Relaxed structures: P-3m1 TiTe2(0001) on Fm-3m LiI(111)

8 cells of TiTe2(0001) on 6 of LiI(111), with [11-20] along [11-2]; the film is strained by −3.3% and −3.3% in the plane and +4.0% along its normal. The learned potential PET-MAD placed the film on the substrate, for up to three pairs of terminations. DFT then relaxed up to 6 Å on each side of the interface, with the rest of the substrate held and the rest of the film rigid, and the same atoms of each slab alone.

The interface (36 I, 36 Li, 32 Te and 16 Ti atoms), relaxed in r2SCAN+rVV10:
120
Lattice="-6.3323 -3.6559 0 6.3323 -10.9678 0 0 0 46.08" pbc="T T F"
Li 4.164 -7.344 7.082
Li 2.053 -3.688 7.082
Li -0.057 -0.032 7.082
I 0.083 -12.141 7.791
I -2.028 -8.485 7.791
I -4.139 -4.829 7.791
I 4.14 -12.23 7.861
I 2.029 -8.574 7.861
I -0.082 -4.918 7.861
Li 4.114 -9.805 9.446
Li 2.003 -6.149 9.446
Li -0.108 -2.493 9.446
Li 2.184 -13.357 9.642
Li 0.074 -9.701 9.642
Li -2.037 -6.045 9.642
I 4.221 -7.313 11.234
I 2.11 -3.657 11.234
I -0.001 -0.002 11.234
I 2.108 -10.97 11.3
I -0.003 -7.314 11.3
I -2.114 -3.658 11.3
Li 0 -12.187 12.963
Li -2.111 -8.53 12.963
Li 2.111 -8.53 12.963
Li -4.221 -4.875 12.963
Li 0 -4.875 12.963
Li -2.111 -1.219 12.963
I 0 -9.749 14.686
I 4.221 -9.749 14.686
I -2.111 -6.093 14.686
I 2.111 -6.093 14.686
I -4.221 -2.437 14.686
I 0 -2.437 14.686
Li 2.111 -10.968 16.41
Li 0 -7.312 16.41
Li 4.221 -7.312 16.41
Li -2.111 -3.656 16.41
Li 2.111 -3.656 16.41
Li 0 0 16.41
I 0 -12.187 18.133
I -2.111 -8.53 18.133
I 2.111 -8.53 18.133
I -4.221 -4.875 18.133
I 0 -4.875 18.133
I -2.111 -1.219 18.133
Li 0 -9.749 19.857
Li 4.221 -9.749 19.857
Li -2.111 -6.093 19.857
Li 2.111 -6.093 19.857
Li -4.221 -2.437 19.857
Li 0 -2.437 19.857
I 6.328 -10.965 21.538
I 4.222 -7.318 21.53
I 2.107 -3.652 21.53
I 2.108 -10.959 21.58
I -0.016 -7.318 21.574
I -2.107 -3.662 21.577
Li -0.064 -12.205 23.182
Li -2.157 -8.558 23.169
Li -4.277 -4.913 23.176
Li 4.327 -12.118 23.393
Li 2.194 -8.511 23.366
Li 0.065 -4.809 23.361
I 2.146 -6.08 24.909
I -4.235 -2.445 24.93
I -0.076 -9.786 25.019
I 4.286 -9.704 25.024
I -2.193 -6.132 25.027
I 0.069 -2.39 25.004
Li 0.031 -7.281 25.947
Li -2.04 -3.635 25.922
Li 2.154 -10.916 25.955
Te -1.226 -11.505 28.704
Te 5.101 -11.499 28.718
Te 1.94 -9.673 28.728
Te -1.228 -7.854 28.716
Te -4.406 -5.998 28.708
Te 1.943 -6.008 28.735
Te -1.228 -4.179 28.732
Te 1.928 -13.325 28.766
Ti -0.194 -13.316 30.493
Ti 3.02 -11.532 30.51
Ti -0.164 -9.694 30.488
Ti -3.332 -7.853 30.469
Ti 2.999 -7.849 30.479
Ti -0.171 -6.008 30.486
Ti -3.359 -4.205 30.501
Ti -0.153 -2.347 30.491
Te -2.284 -9.668 32.233
Te 0.895 -7.865 32.231
Te -2.269 -6.031 32.238
Te 0.886 -4.197 32.236
Te 0.884 -11.512 32.252
Te 4.05 -9.674 32.251
Te -5.447 -4.196 32.255
Te -2.274 -2.376 32.255
Te 1.957 -13.359 35.578
Te -1.209 -11.531 35.578
Te 5.123 -11.531 35.578
Te 1.957 -9.703 35.578
Te -1.209 -7.875 35.578
Te -4.375 -6.047 35.578
Te 1.957 -6.047 35.578
Te -1.209 -4.219 35.578
Ti -0.155 -13.366 37.339
Ti 3.011 -11.538 37.339
Ti -0.155 -9.71 37.339
Ti -3.321 -7.882 37.339
Ti 3.011 -7.882 37.339
Ti -0.155 -6.054 37.339
Ti -3.321 -4.226 37.339
Ti -0.155 -2.398 37.339
Te 0.901 -11.531 39.109
Te -2.265 -9.703 39.109
Te 4.067 -9.703 39.109
Te 0.901 -7.875 39.109
Te -2.265 -6.047 39.109
Te -5.431 -4.219 39.109
Te 0.901 -4.219 39.109
Te -2.265 -2.391 39.109

The strained slab of P-3m1 TiTe2(0001) alone (32 Te and 16 Ti atoms), relaxed in r2SCAN+rVV10:
48
Lattice="-6.3323 -3.6559 0 6.3323 -10.9678 0 0 0 24" pbc="T T F"
Te 1.925 -13.325 6.817
Te -1.241 -11.498 6.817
Te 5.091 -11.498 6.817
Te 1.925 -9.669 6.817
Te -1.24 -7.842 6.817
Te -4.407 -6.013 6.817
Te 1.926 -6.013 6.817
Te -1.24 -4.186 6.817
Ti -0.182 -13.325 8.586
Ti 2.983 -11.5 8.587
Ti -0.183 -9.67 8.587
Ti -3.351 -7.846 8.587
Ti 2.983 -7.844 8.587
Ti -0.185 -6.015 8.586
Ti -3.348 -4.189 8.586
Ti -0.183 -2.357 8.587
Te 0.878 -11.511 10.338
Te -2.288 -9.682 10.338
Te 4.044 -9.682 10.338
Te 0.878 -7.855 10.338
Te -2.288 -6.026 10.338
Te -5.454 -4.199 10.338
Te 0.878 -4.199 10.338
Te -2.289 -2.37 10.338
Te 1.942 -13.328 13.637
Te -1.224 -11.5 13.637
Te 5.108 -11.5 13.637
Te 1.942 -9.672 13.637
Te -1.224 -7.844 13.637
Te -4.39 -6.017 13.637
Te 1.942 -6.017 13.637
Te -1.224 -4.189 13.637
Ti -0.169 -13.336 15.398
Ti 2.997 -11.508 15.398
Ti -0.17 -9.68 15.398
Ti -3.336 -7.852 15.398
Ti 2.997 -7.852 15.398
Ti -0.17 -6.024 15.398
Ti -3.336 -4.196 15.398
Ti -0.169 -2.368 15.398
Te 0.886 -11.501 17.168
Te -2.28 -9.673 17.168
Te 4.053 -9.673 17.168
Te 0.886 -7.845 17.168
Te -2.28 -6.017 17.168
Te -5.446 -4.189 17.168
Te 0.886 -4.189 17.168
Te -2.28 -2.361 17.168

The interface (36 I, 36 Li, 32 Te and 16 Ti atoms), relaxed in r2SCAN+rVV10:
120
Lattice="-6.3323 -3.6559 0 6.3323 -10.9678 0 0 0 48" pbc="T T F"
I 3.728 -12.458 6.801
I 1.617 -8.802 6.801
I -0.494 -5.146 6.801
Li 3.564 -10.111 8.136
Li 1.453 -6.455 8.136
Li -0.657 -2.799 8.136
Li 2.257 -13.313 8.889
Li 0.147 -9.657 8.889
Li -1.964 -6.001 8.889
I -2.096 -10.964 10.052
I -4.207 -7.308 10.052
I -6.317 -3.652 10.052
I 2.115 -10.961 10.415
I 0.004 -7.305 10.415
I -2.107 -3.649 10.415
Li -0.091 -12.235 11.848
Li -2.202 -8.579 11.848
Li -4.313 -4.923 11.848
Li 4.312 -12.126 11.98
Li 2.201 -8.47 11.98
Li 0.091 -4.814 11.98
I 0 -9.749 13.655
I 4.221 -9.749 13.655
I -2.111 -6.093 13.655
I 2.111 -6.093 13.655
I -4.221 -2.437 13.655
I 0 -2.437 13.655
Li 2.111 -10.968 15.378
Li 0 -7.312 15.378
Li 4.221 -7.312 15.378
Li -2.111 -3.656 15.378
Li 2.111 -3.656 15.378
Li 0 0 15.378
I 0 -12.187 17.102
I -2.111 -8.53 17.102
I 2.111 -8.53 17.102
I -4.221 -4.875 17.102
I 0 -4.875 17.102
I -2.111 -1.219 17.102
Li 0 -9.749 18.825
Li 4.221 -9.749 18.825
Li -2.111 -6.093 18.825
Li 2.111 -6.093 18.825
Li -4.221 -2.437 18.825
Li 0 -2.437 18.825
I 2.111 -10.968 20.549
I 0 -7.312 20.549
I 4.221 -7.312 20.549
I -2.111 -3.656 20.549
I 2.111 -3.656 20.549
I 0 0 20.549
Li -0.038 -12.205 22.192
Li -2.154 -8.544 22.189
Li -4.289 -4.915 22.214
Li -2.012 -1.214 22.329
Li 2.189 -8.441 22.363
Li 0.074 -4.825 22.361
I -0.004 -9.742 23.782
I -2.135 -6.102 23.782
I -4.223 -2.44 23.785
I -0.06 -2.479 24.144
I 4.259 -9.719 24.225
I 2.042 -6.109 24.152
Li 2.03 -11.011 25.24
Li -0.205 -7.417 25.364
Li -2.317 -3.782 25.371
Li -3.811 -7.077 25.89
Li 0.536 -14.191 26.057
Li -1.472 -10.709 26.054
I 0.655 -11.805 27.347
I -1.839 -8.332 27.286
I -3.933 -4.743 27.29
Te -0.526 -12.463 30.933
Te 2.653 -10.626 30.908
Te -0.492 -8.824 30.904
Te -3.674 -6.981 30.866
Te 2.664 -6.987 30.88
Te -0.509 -5.151 30.854
Te -3.682 -3.293 30.902
Te -0.518 -1.477 30.878
Ti -2.613 -8.802 32.641
Ti 0.545 -6.973 32.643
Ti -2.625 -5.144 32.626
Ti 0.546 -3.323 32.629
Ti 0.549 -14.29 32.67
Ti 3.718 -12.455 32.673
Ti 0.55 -10.644 32.683
Ti 3.702 -8.8 32.69
Te 1.612 -12.479 34.429
Te -1.566 -10.633 34.423
Te 4.778 -10.649 34.428
Te 1.597 -8.806 34.424
Te -1.559 -6.983 34.391
Te -4.715 -5.175 34.395
Te 1.606 -5.155 34.39
Te -1.55 -3.345 34.395
Te -0.488 -12.494 37.739
Te 2.678 -10.666 37.739
Te -0.488 -8.838 37.739
Te -3.654 -7.01 37.739
Te 2.678 -7.01 37.739
Te -0.488 -5.182 37.739
Te -3.654 -3.354 37.739
Te -0.488 -1.526 37.739
Ti 0.566 -10.674 39.501
Ti -2.6 -8.846 39.501
Ti 3.732 -8.846 39.501
Ti 0.566 -7.018 39.501
Ti -2.6 -5.19 39.501
Ti -5.766 -3.362 39.501
Ti 0.566 -3.362 39.501
Ti -2.6 -1.534 39.501
Te 1.622 -12.494 41.271
Te -1.544 -10.666 41.271
Te 4.788 -10.666 41.271
Te 1.622 -8.839 41.271
Te -1.544 -7.011 41.271
Te -4.71 -5.183 41.271
Te 1.622 -5.183 41.271
Te -1.544 -3.355 41.271
